Computed properties of AlSnTe3 (P-31m)

This crystal was derived from AlGeTe3 (P-31m; itself a constructed crystal) by replacing Ge by Sn.

We optimised the atoms and lattice with plane-wave r2SCAN+rVV10 in our DFT code, keeping the symmetry. We then ran the hybrid HSE06 (our DFT code) and SCAN (VASP) on the result. For comparison we relaxed it with rVV10 (our DFT code).

Computing times, on virtual CPUs of a shared AMD EPYC server
Method | k-points | One run
r2SCAN+rVV10 (our DFT code) | 5×5×4 | 30 s on 2 CPUs
rVV10 (our DFT code) | 5×5×4 | 37 s on 1 CPU
SCAN (VASP) | 5×5×4 | not given
HSE06 (our DFT code) | 3×3×2 | 37 s on 2 CPUs
DD-r2SCANH (our DFT code) | 3×3×2 | 45 s on 2 CPUs
One run is the wall time to compute the 10-atom cell from scratch, at fixed geometry with those k-points, plus any analysis of its bands, orbitals and charges, which differs between methods. One run of DD-r2SCANH (our DFT code) leaves out the run for its permittivity.

Spin-orbit coupling is left out of the properties listed below, though the crystal holds Te.

The crystal is trigonal, P-31m (No. 162), with a = 7.134 Å, c = 7.323 Å. Its sites are Al 2c (1/3, 2/3, 0); Sn 2e (0, 0, 0.186); Te 6k (0, 0.3828, 0.243). Al has 6 Te at 2.85 Å.

Band gap (eV): r2SCAN+rVV10 gives 0.78, HSE06 gives 1.05, rVV10 gives 0.15, SCAN gives 0.68
Formation energy (eV/atom): r2SCAN+rVV10 gives −0.280, rVV10 gives −0.189
Volume per atom (Å³): r2SCAN+rVV10 gives 32.28, rVV10 gives 33.29
Bulk modulus (GPa): rVV10 gives 27
Harmonic-mean electron mass (m_e): SCAN gives 0.103
Harmonic-mean hole mass (m_e): r2SCAN+rVV10 gives 0.53, SCAN gives 0.52
Shear modulus (GPa): rVV10 gives 8
Highest TO phonon at Γ (cm⁻¹): r2SCAN+rVV10 gives 277, rVV10 gives 249

In r2SCAN+rVV10 the gap is indirect; the valence edge is mainly Te p; the conduction edge is mainly Te p and Al s.

At 0 K, r2SCAN+rVV10 finds no imaginary vibration at the zone centre.